Relaxed structures from a DFT study of one Au atom on free-standing monolayer 1T-HfSe2 with one Se vacancy in the upper face

They can include metastable forms and reference structures, such as a clean host or a free molecule. Learned potentials proposed many of the starting structures, and made any amorphous part.

A slab (AuHf16Se31, net moment 1 μB), relaxed in r2SCAN+rVV10:
48
Lattice="15.019 0 0 -7.5095 13.0068 0 0 0 17" pbc="T T F"
Au 12.883 1.226 5.884
Se 10.779 2.449 7.62
Se 0.204 2.191 7.732
Se 5.714 11.732 7.732
Se 3.947 2.272 7.811
Se -1.906 5.451 7.833
Se 7.516 8.453 7.812
Se 1.837 11.933 7.833
Se 1.95 5.437 7.874
Se 3.777 8.6 7.875
Se -3.789 8.673 7.949
Se -0.005 8.674 7.871
Se -1.896 11.952 7.949
Se 7.428 2.212 7.961
Se 5.658 5.405 7.987
Se 9.308 5.469 7.961
Se -5.696 11.959 7.993
Hf 12.886 1.231 8.502
Hf 2.171 1.262 9.207
Hf 7.503 10.496 9.209
Hf 0.002 4.34 9.323
Hf 3.755 10.837 9.325
Hf 9.372 1.094 9.44
Hf 11.249 4.344 9.44
Hf -1.875 7.576 9.429
Hf 1.855 7.602 9.43
Hf 0.012 10.844 9.428
Hf 3.775 4.413 9.537
Hf 5.575 7.532 9.537
Hf -3.74 10.83 9.493
Hf 5.726 1.081 9.583
Hf 7.523 4.328 9.614
Hf 9.436 7.507 9.584
Se 11.505 0.117 10.611
Se 13.161 2.986 10.61
Se 1.826 3.182 10.94
Se 5.667 9.834 10.943
Se 3.667 0.051 10.989
Se 0.004 6.445 10.957
Se -1.862 9.747 11.012
Se 1.929 9.781 10.958
Se 9.299 9.805 10.99
Se 9.435 3.224 11.071
Se 5.609 3.264 11.115
Se -3.714 6.472 11.077
Se 3.715 6.527 11.11
Se 7.488 6.517 11.116
Se 0.048 12.988 11.077

A slab (AuHf16Se31, net moment 1 μB), relaxed in r2SCAN+rVV10:
48
Lattice="15.019 0 0 -7.5095 13.0068 0 0 0 17" pbc="T T F"
Au 5.714 11.968 5.767
Se 3.923 2.267 7.881
Se 11.094 2.257 7.901
Se 7.5 8.483 7.902
Se -1.897 5.421 8.039
Se 1.89 5.421 8.024
Se -3.765 8.657 8.039
Se -0.005 8.671 8.008
Se 3.757 8.67 8.045
Se -1.872 11.937 8.024
Se 1.875 11.929 8.045
Se -0.013 2.099 8.069
Se 7.513 2.191 8.073
Se 5.652 5.414 8.073
Se 9.363 5.408 8.055
Se -5.701 11.949 8.071
Se 5.702 11.966 8.185
Hf 2.163 1.251 9.3
Hf 12.865 1.312 9.366
Hf 7.565 10.489 9.368
Hf 5.714 1.076 9.637
Hf 9.327 1.077 9.644
Hf 0 4.354 9.565
Hf 3.787 4.414 9.637
Hf 11.226 4.415 9.64
Hf 5.594 7.542 9.644
Hf 9.433 7.517 9.641
Hf -1.871 7.594 9.577
Hf 1.86 7.582 9.573
Hf -3.741 10.833 9.565
Hf -0.015 10.831 9.573
Hf 3.672 10.793 9.61
Hf 7.507 4.336 9.695
Se 3.668 0.043 11.066
Se 11.334 0.033 11.078
Se 1.869 3.159 11.066
Se 13.151 3.201 11.12
Se -0.006 6.489 11.14
Se -1.896 9.761 11.14
Se 5.693 9.802 11.08
Se 9.345 9.792 11.121
Se 5.614 3.244 11.196
Se 9.396 3.247 11.196
Se -3.737 6.516 11.233
Se 3.727 6.514 11.226
Se 7.508 6.517 11.196
Se 1.862 9.749 11.187
Se -0.006 12.981 11.226

A slab (AuHf16Se31, net moment 1 μB), relaxed in r2SCAN+rVV10:
48
Lattice="15.019 0 0 -7.5095 13.0068 0 0 0 17" pbc="T T F"
Au 7.507 10.587 5.891
Se 7.508 8.16 7.616
Se -5.515 12.138 7.734
Se 5.511 12.138 7.736
Se 3.938 2.331 7.806
Se 11.077 2.331 7.807
Se -3.748 8.684 7.828
Se 3.744 8.685 7.828
Se -1.897 5.44 7.94
Se 1.892 5.44 7.94
Se -0.002 8.716 7.862
Se -1.83 12.028 7.869
Se 1.826 12.028 7.87
Se -0.003 2.146 7.987
Se 7.507 2.248 7.981
Se 5.628 5.379 7.953
Se 9.388 5.379 7.954
Hf 7.508 10.595 8.508
Hf 2.176 1.301 9.205
Hf 12.839 1.301 9.207
Hf -3.752 10.887 9.322
Hf 3.748 10.887 9.324
Hf -1.889 7.644 9.419
Hf 1.885 7.645 9.419
Hf 5.634 7.62 9.435
Hf 9.382 7.62 9.436
Hf -0.003 10.863 9.421
Hf 5.706 1.113 9.532
Hf 9.308 1.113 9.532
Hf -0.002 4.4 9.484
Hf 7.507 4.401 9.606
Hf 3.799 4.471 9.574
Hf 11.215 4.47 9.575
Se 5.849 9.954 10.613
Se 9.166 9.954 10.613
Se 3.667 0.043 10.938
Se 11.347 0.043 10.939
Se 1.876 3.205 10.984
Se 13.139 3.205 10.984
Se -0.002 6.573 11.003
Se -1.926 9.837 10.952
Se 1.921 9.837 10.952
Se 7.507 0.004 11.103
Se 5.63 3.277 11.108
Se 9.384 3.277 11.109
Se -3.763 6.604 11.07
Se 3.759 6.604 11.069
Se 7.507 6.607 11.067

A slab (AuHf16Se31, net moment 1 μB), relaxed in r2SCAN+rVV10:
48
Lattice="15.019 0 0 -7.5095 13.0068 0 0 0 17" pbc="T T F"
Se -0.002 2.183 6.871
Se 3.846 2.222 6.893
Se 11.17 2.222 6.893
Se 7.508 8.566 6.894
Se -0.003 8.673 6.934
Se -5.622 11.917 6.873
Se 5.617 11.917 6.873
Se 7.507 2.186 7.022
Se -1.908 5.422 6.958
Se 1.903 5.422 6.956
Se 5.646 5.412 7.02
Se 9.369 5.413 7.022
Se -3.771 8.648 6.96
Se 3.767 8.648 6.958
Se -1.865 11.949 6.96
Se 1.86 11.949 6.959
Hf 1.982 1.147 8.307
Hf 13.034 1.147 8.307
Hf 7.509 10.717 8.308
Hf 0 4.343 8.457
Hf -1.87 7.594 8.512
Hf 1.865 7.596 8.51
Hf -3.752 10.835 8.459
Hf -0.001 10.827 8.512
Hf 3.75 10.837 8.459
Hf 5.654 1.073 8.562
Hf 9.359 1.073 8.561
Hf 7.509 4.333 8.638
Hf 3.758 4.364 8.557
Hf 11.259 4.363 8.559
Hf 5.609 7.57 8.559
Hf 9.404 7.569 8.562
Au 15.017 0.001 9.915
Se 3.665 0.009 10.021
Se 11.349 0.009 10.021
Se 1.837 3.175 10.019
Se 13.177 3.175 10.019
Se 5.679 9.828 10.021
Se 9.335 9.83 10.022
Se 5.606 3.242 10.126
Se 9.407 3.241 10.126
Se -3.736 6.516 10.128
Se -0.002 6.479 10.051
Se 3.732 6.516 10.126
Se 7.507 6.531 10.126
Se -1.901 9.769 10.054
Se 1.897 9.768 10.053
Se -0.002 12.984 10.129

A slab (AuHf16Se31, net moment 1 μB), relaxed in r2SCAN+rVV10:
48
Lattice="15.019 0 0 -7.5095 13.0068 0 0 0 17" pbc="T T F"
Se -1.939 5.384 5.891
Se 1.878 5.43 5.932
Se 9.306 5.376 5.895
Se -3.818 8.638 5.89
Se 0.008 8.678 5.934
Se -1.87 11.922 5.928
Se -0.126 2.098 6.018
Se 7.52 2.122 6.046
Se 3.73 2.157 5.995
Se 5.595 5.455 6.048
Se -5.758 11.853 6.017
Se 11.261 2.068 6.063
Se 7.419 8.722 6.063
Se 3.734 8.914 6.389
Se 2.076 11.787 6.388
Hf 0.01 4.397 7.426
Hf -1.905 7.574 7.391
Hf -3.698 10.821 7.423
Hf 1.853 1.072 7.517
Hf 11.167 4.37 7.468
Hf 9.366 7.489 7.468
Hf 5.604 1.058 7.578
Hf 3.717 4.327 7.581
Hf 7.447 4.302 7.576
Hf 1.821 7.56 7.567
Hf -0.054 10.807 7.564
Hf 9.344 1.065 7.677
Hf 5.592 7.563 7.678
Hf 13.098 1.407 7.797
Hf 7.765 10.643 7.796
Hf 3.46 10.672 8.492
Se -0.119 6.436 9.046
Se 11.25 6.498 9.017
Se -1.998 9.691 9.044
Se 7.408 12.95 9.016
Se 1.803 3.231 9.061
Se 5.588 3.227 9.136
Se 9.368 3.301 9.13
Se 7.541 6.465 9.13
Se -3.811 12.956 9.059
Se -1.912 3.449 9.195
Se 3.687 6.454 9.173
Se -5.481 9.631 9.194
Se -0.079 12.976 9.171
Se 11.306 0.167 9.268
Se 5.795 9.712 9.268
Se 1.352 9.456 9.384
Au 3.456 10.67 11.11

A slab (AuHf16Se31, net moment 1 μB), relaxed in r2SCAN+rVV10:
48
Lattice="15.019 0 0 -7.5095 13.0068 0 0 0 17" pbc="T T F"
Se 3.692 2.133 6.947
Se 7.489 2.135 6.949
Se -1.92 5.373 6.872
Se 1.856 5.386 6.87
Se 5.591 5.424 6.949
Se 9.322 5.388 6.874
Se -3.82 8.663 6.875
Se -0.02 8.663 6.873
Se -1.92 11.925 6.873
Se -0.091 2.074 6.978
Se 11.271 2.074 6.979
Se 3.753 8.729 6.981
Se 7.43 8.728 6.984
Se -5.762 11.894 6.981
Se 1.923 11.895 6.98
Au 5.589 11.9 7.086
Hf -0.017 4.33 8.438
Hf 11.202 4.331 8.437
Hf 1.832 7.539 8.438
Hf 9.347 7.536 8.444
Hf -1.92 7.564 8.362
Hf -3.771 10.824 8.442
Hf -0.067 10.827 8.439
Hf 1.839 1.064 8.542
Hf 5.587 1.072 8.491
Hf 9.338 1.063 8.543
Hf 3.725 4.308 8.487
Hf 7.459 4.303 8.492
Hf 5.591 7.558 8.545
Hf 13.099 1.186 8.691
Hf 3.608 10.754 8.695
Hf 7.574 10.756 8.695
Se 1.821 3.256 10.04
Se 9.359 3.255 10.042
Se -0.056 6.49 9.976
Se 3.683 6.48 10.042
Se 7.497 6.482 10.044
Se 11.238 6.489 9.978
Se -1.919 9.715 9.979
Se -3.782 12.962 10.043
Se -0.057 12.96 10.042
Se 5.588 3.231 10.067
Se -1.92 3.338 10.104
Se -5.581 9.681 10.11
Se 1.743 9.679 10.107
Se 5.59 9.719 10.13
Se 3.702 12.993 10.127
Se 7.48 12.994 10.128

A slab (AuHf16Se31, net moment 1 μB), relaxed in r2SCAN+rVV10:
48
Lattice="15.019 0 0 -7.5095 13.0068 0 0 0 17" pbc="T T F"
Se 3.078 8.785 6.592
Se 7.948 8.411 6.731
Au 5.503 9.049 6.686
Se 3.944 2.29 7.01
Se 11.092 2.306 7.008
Se 1.756 12.032 7.032
Se 5.735 12.076 7.013
Se 1.885 5.39 7.129
Se -0.15 8.704 7.111
Se -5.663 12.001 7.13
Se -1.896 11.975 7.146
Se 0.019 2.139 7.174
Se 7.488 2.213 7.181
Se -1.899 5.438 7.187
Se 5.693 5.448 7.17
Se 9.41 5.374 7.229
Se -3.707 8.671 7.171
Hf 7.506 10.459 8.206
Hf 3.746 10.74 8.318
Hf 2.162 1.281 8.417
Hf 12.857 1.27 8.394
Hf 1.776 7.628 8.577
Hf 9.339 1.035 8.722
Hf 0.002 4.376 8.703
Hf 3.803 4.45 8.731
Hf -3.743 10.845 8.678
Hf -0.026 10.84 8.661
Hf 5.698 1.093 8.776
Hf 7.573 4.287 8.819
Hf 11.265 4.441 8.816
Hf -1.892 7.603 8.771
Hf 9.466 7.56 8.757
Hf 5.763 7.432 8.862
Se 5.663 9.843 10.014
Se 3.841 12.942 10.038
Se 1.965 9.785 10.087
Se 9.239 9.845 10.099
Se 3.647 0.058 10.191
Se 13.158 3.136 10.199
Se 1.896 3.193 10.196
Se 3.739 6.586 10.241
Se 9.411 3.215 10.335
Se 5.608 3.26 10.305
Se 0.052 6.514 10.276
Se -1.9 9.817 10.294
Se 0.014 12.982 10.315
Se -3.752 6.524 10.408
Se 7.572 6.483 10.383

A slab (AuHf16Se31, net moment 1 μB), relaxed in r2SCAN+rVV10:
48
Lattice="15.019 0 0 -7.5095 13.0068 0 0 0 17" pbc="T T F"
Au 3.713 10.808 6.094
Se 11.084 2.289 7.532
Se 7.529 8.453 7.544
Se 3.938 2.272 7.61
Se 3.768 8.383 7.57
Se 1.63 12.074 7.566
Se 5.873 12.062 7.619
Se 0.034 2.144 7.712
Se -1.897 5.418 7.718
Se 1.897 5.378 7.712
Se 5.663 5.366 7.748
Se -3.775 8.649 7.719
Se -0.005 8.67 7.659
Se -5.642 11.968 7.72
Se -1.901 11.966 7.714
Se 7.482 2.214 7.762
Se 9.363 5.404 7.771
Hf 3.748 10.826 8.763
Hf 12.873 1.273 8.929
Hf 7.525 10.514 8.942
Hf 2.153 1.251 8.987
Hf 0.02 4.367 9.244
Hf -1.846 7.618 9.235
Hf 1.874 7.605 9.237
Hf -3.725 10.837 9.243
Hf 0.003 10.823 9.233
Hf 5.715 1.066 9.347
Hf 9.325 1.062 9.291
Hf 3.796 4.426 9.345
Hf 11.236 4.4 9.318
Hf 5.588 7.54 9.292
Hf 9.416 7.537 9.332
Hf 7.497 4.337 9.416
Se 2.005 9.836 10.625
Se 5.611 9.877 10.576
Se 3.854 12.938 10.558
Se 13.139 3.135 10.733
Se 9.281 9.823 10.738
Se 3.653 0.042 10.769
Se 1.861 3.152 10.775
Se 0.005 6.489 10.814
Se -1.891 9.775 10.822
Se 5.591 3.235 10.906
Se 9.4 3.228 10.876
Se -3.736 6.514 10.876
Se 3.714 6.542 10.894
Se 7.489 6.536 10.889
Se 0.018 12.978 10.899

A slab (AuHf16Se31, net moment 1 μB), relaxed in r2SCAN+rVV10:
48
Lattice="15.019 0 0 -7.5095 13.0068 0 0 0 17" pbc="T T F"
Se 3.975 2.297 6.092
Se 11.129 2.275 6.107
Se 7.533 8.505 6.108
Se -1.882 5.448 6.206
Se 9.405 5.432 6.24
Se 1.935 5.46 6.209
Se -3.735 8.657 6.206
Se 0.052 8.703 6.202
Se -1.815 11.956 6.209
Se 0 2.11 6.251
Se 7.553 2.195 6.278
Se 5.676 5.447 6.277
Se -5.684 11.955 6.25
Se 3.804 8.812 6.425
Se 2.022 11.898 6.425
Se 5.659 11.941 6.516
Hf 2.19 1.267 7.458
Hf 12.897 1.305 7.564
Hf 7.577 10.521 7.565
Hf 0.036 4.405 7.709
Hf -1.809 7.63 7.74
Hf -3.679 10.839 7.709
Hf 5.751 1.075 7.846
Hf 3.805 4.447 7.846
Hf 11.256 4.424 7.838
Hf 9.457 7.54 7.839
Hf 1.9 7.627 7.801
Hf 0.043 10.843 7.802
Hf 9.358 1.096 7.87
Hf 7.534 4.352 7.877
Hf 5.626 7.56 7.87
Hf 3.781 10.856 8.232
Se 3.682 0.058 9.23
Se 1.889 3.163 9.23
Se -1.817 3.247 9.291
Se 0 6.476 9.333
Se -5.608 9.814 9.291
Se -1.904 9.773 9.334
Se 7.528 0.013 9.444
Se 11.35 0.301 9.428
Se 5.645 3.262 9.396
Se 9.424 3.304 9.399
Se -3.688 6.544 9.38
Se 3.773 6.517 9.444
Se 7.571 6.513 9.399
Se 5.933 9.683 9.428
Se 1.679 9.643 9.504
Au 3.781 10.856 10.908

A slab (Hf16Se31), relaxed in r2SCAN+rVV10:
47
Lattice="15.019 0 0 -7.5095 13.0068 0 0 0 17" pbc="T T F"
Se 3.915 2.22 6.819
Se 11.084 2.22 6.819
Se 7.499 8.428 6.821
Se -0.01 2.05 7.022
Se 7.5 2.144 7.011
Se -1.898 5.376 6.981
Se 1.878 5.376 6.981
Se 5.642 5.362 7.01
Se 9.358 5.362 7.01
Se -3.768 8.614 6.983
Se -0.01 8.625 6.951
Se 3.748 8.614 6.983
Se -5.703 11.912 7.022
Se -1.88 11.885 6.982
Se 1.86 11.885 6.982
Se 5.683 11.912 7.022
Hf 2.163 1.207 8.259
Hf 12.836 1.207 8.259
Hf 7.499 10.451 8.259
Hf -0.01 4.304 8.512
Hf -1.879 7.545 8.522
Hf 1.86 7.545 8.523
Hf -3.752 10.785 8.513
Hf -0.01 10.783 8.523
Hf 3.732 10.785 8.514
Hf 5.7 1.028 8.58
Hf 9.299 1.028 8.581
Hf 7.5 4.29 8.632
Hf 3.775 4.361 8.58
Hf 11.224 4.361 8.58
Hf 5.575 7.479 8.581
Hf 9.425 7.479 8.581
Se 1.863 3.122 10.017
Se 13.136 3.122 10.017
Se 5.693 9.755 10.019
Se 9.306 9.755 10.018
Se -3.839 12.999 10.018
Se 3.819 12.999 10.018
Se 5.613 3.2 10.132
Se 9.386 3.2 10.132
Se -0.01 6.439 10.087
Se 7.5 6.467 10.132
Se -1.903 9.718 10.088
Se 1.883 9.718 10.089
Se 3.728 6.466 10.181
Se 11.271 6.467 10.181
Se -0.01 12.942 10.181
